Relaxed structures: P4/nmm BiOCl(001) on P-421m BaTe3(001)

4 cells of BiOCl(001) on 1 of BaTe3(001), with [010] along [100]; the film is strained by +2.4% and +2.4% in the plane and −3.0% along its normal. The learned potential PET-MAD placed the film on the substrate, for up to three pairs of terminations. DFT then relaxed up to 6 Å on each side of the interface, with the rest of the substrate held and the rest of the film rigid, and the same atoms of each slab alone.

The interface (10 Ba, 24 Bi, 24 Cl, 24 O and 30 Te atoms), relaxed in r2SCAN+rVV10:
112
Lattice="7.9709 0 0 0 7.9709 0 0 0 57.6" pbc="T T F"
Te 6.367 2.402 6.955
Te 1.576 5.581 6.956
Te 7.957 3.99 8.606
Ba 7.967 0.017 9.04
Ba 3.975 4.002 9.041
Te 3.991 0.011 9.811
Te 2.314 1.675 11.304
Te 6.323 2.346 11.347
Te 1.638 5.632 11.346
Te 5.655 6.306 11.303
Te 0 3.985 12.97
Ba 0 0 13.508
Ba 3.985 3.985 13.508
Te 3.985 0 14.045
Te 2.385 1.601 15.705
Te 6.37 2.385 15.737
Te 1.601 5.586 15.737
Te 5.586 6.37 15.705
Te 0 3.985 17.397
Ba 0 0 17.934
Ba 3.985 3.985 17.934
Te 3.985 0 18.471
Te 2.385 1.601 20.131
Te 5.586 6.37 20.131
Te 6.37 2.385 20.163
Te 1.601 5.586 20.163
Te 0 3.985 21.823
Ba 0 0 22.36
Ba 3.985 3.985 22.36
Te 3.985 0 22.898
Te 2.371 1.617 24.518
Te 5.604 6.355 24.516
Te 6.329 2.341 24.623
Te 1.645 5.628 24.631
Te 0.001 3.981 26.144
Ba 0.006 0.006 26.854
Ba 3.993 3.986 26.854
Te 3.996 -0.001 27.361
Te 2.306 1.69 28.82
Te 5.689 6.278 28.815
Cl 0.025 3.981 31.243
Cl 4.012 3.978 31.359
Cl 0.024 7.962 31.36
Cl 4.011 7.968 31.479
Bi 2.037 1.97 32.653
Bi 6.013 1.995 32.701
Bi 2.011 5.963 32.701
Bi 5.99 5.987 32.654
O 0.024 1.992 33.882
O 4.016 1.993 33.895
O 2.014 3.983 33.882
O 6.011 3.977 33.882
O 0.03 5.966 33.881
O 4.009 5.966 33.895
O 2.014 7.961 33.894
O 6.011 7.968 33.894
Bi 0.027 3.978 35.101
Bi 4.013 3.979 35.104
Bi 0.027 7.965 35.104
Bi 4.013 7.964 35.106
Cl 2.019 1.987 36.397
Cl 6.005 1.987 36.397
Cl 2.019 5.972 36.397
Cl 6.005 5.972 36.397
Cl 0.027 3.98 38.491
Cl 4.012 3.98 38.491
Cl 0.027 7.965 38.491
Cl 4.012 7.965 38.491
Bi 2.02 1.986 39.787
Bi 6.005 1.986 39.787
Bi 2.02 5.971 39.787
Bi 6.005 5.971 39.787
O 0.027 1.987 41.009
O 4.012 1.987 41.009
O 2.02 3.978 41.008
O 6.006 3.978 41.008
O 0.027 5.972 41.009
O 4.012 5.972 41.009
O 2.02 7.963 41.008
O 6.006 7.963 41.008
Bi 0.027 3.978 42.23
Bi 4.012 3.978 42.23
Bi 0.027 7.964 42.23
Bi 4.012 7.964 42.23
Cl 2.019 1.987 43.524
Cl 6.005 1.987 43.524
Cl 2.019 5.972 43.524
Cl 6.005 5.972 43.524
Cl 0.027 3.98 45.619
Cl 4.012 3.98 45.619
Cl 0.027 7.965 45.619
Cl 4.012 7.965 45.619
Bi 2.011 1.99 46.923
Bi 5.997 1.99 46.923
Bi 2.011 5.976 46.923
Bi 5.997 5.976 46.923
O 0.022 1.992 48.135
O 4.008 1.992 48.135
O 2.016 3.981 48.132
O 6.002 3.981 48.132
O 0.022 5.977 48.135
O 4.008 5.977 48.135
O 2.016 7.966 48.132
O 6.002 7.966 48.132
Bi 0.013 3.975 49.348
Bi 3.998 3.975 49.348
Bi 0.013 7.961 49.348
Bi 3.998 7.961 49.348
Cl 2.023 1.996 50.684
Cl 6.008 1.996 50.684
Cl 2.023 5.982 50.684
Cl 6.008 5.982 50.684

The strained slab of P4/nmm BiOCl(001) alone (24 Bi, 24 Cl and 24 O atoms), relaxed in r2SCAN+rVV10:
72
Lattice="7.9709 0 0 0 7.9709 0 0 0 33.6" pbc="T T F"
Cl 4.025 0 7.122
Cl 0.037 3.984 7.123
Cl 4.023 3.984 7.122
Cl 0.04 7.968 7.12
Bi 2.014 1.982 8.461
Bi 6.001 1.98 8.462
Bi 2.016 5.968 8.461
Bi 6 5.965 8.459
O 0.032 1.985 9.678
O 4.02 1.987 9.676
O 2.026 3.98 9.677
O 6.011 3.981 9.675
O 0.033 5.97 9.677
O 4.019 5.971 9.675
O 2.024 7.966 9.674
O 6.009 7.964 9.676
Bi 0.029 3.981 10.889
Bi 4.015 3.98 10.888
Bi 0.029 7.965 10.887
Bi 4.013 7.966 10.888
Cl 2.028 1.984 12.192
Cl 6.013 1.984 12.192
Cl 2.028 5.969 12.192
Cl 6.013 5.969 12.192
Cl 0.035 3.976 14.287
Cl 4.021 3.976 14.287
Cl 0.035 7.962 14.287
Cl 4.021 7.962 14.287
Bi 2.028 1.983 15.583
Bi 6.013 1.983 15.583
Bi 2.028 5.968 15.583
Bi 6.013 5.968 15.583
O 0.035 1.983 16.805
O 4.021 1.983 16.805
O 2.029 3.975 16.803
O 6.014 3.975 16.803
O 0.035 5.969 16.805
O 4.021 5.969 16.805
O 2.029 7.96 16.803
O 6.014 7.96 16.803
Bi 0.035 3.975 18.026
Bi 4.021 3.975 18.026
Bi 0.035 7.961 18.026
Bi 4.021 7.961 18.026
Cl 2.028 1.984 19.32
Cl 6.013 1.984 19.32
Cl 2.028 5.969 19.32
Cl 6.013 5.969 19.32
Cl 0.035 3.976 21.415
Cl 4.021 3.976 21.415
Cl 0.035 7.962 21.415
Cl 4.021 7.962 21.415
Bi 2.02 1.987 22.718
Bi 6.005 1.987 22.718
Bi 2.02 5.972 22.718
Bi 6.005 5.972 22.718
O 0.03 1.989 23.93
O 4.016 1.989 23.93
O 2.024 3.977 23.928
O 6.01 3.977 23.928
O 0.03 5.974 23.93
O 4.016 5.974 23.93
O 2.024 7.963 23.928
O 6.01 7.963 23.928
Bi 0.021 3.972 25.143
Bi 4.006 3.972 25.143
Bi 0.021 7.957 25.143
Bi 4.006 7.957 25.143
Cl 2.031 1.993 26.48
Cl 6.016 1.993 26.48
Cl 2.031 5.979 26.48
Cl 6.016 5.979 26.48
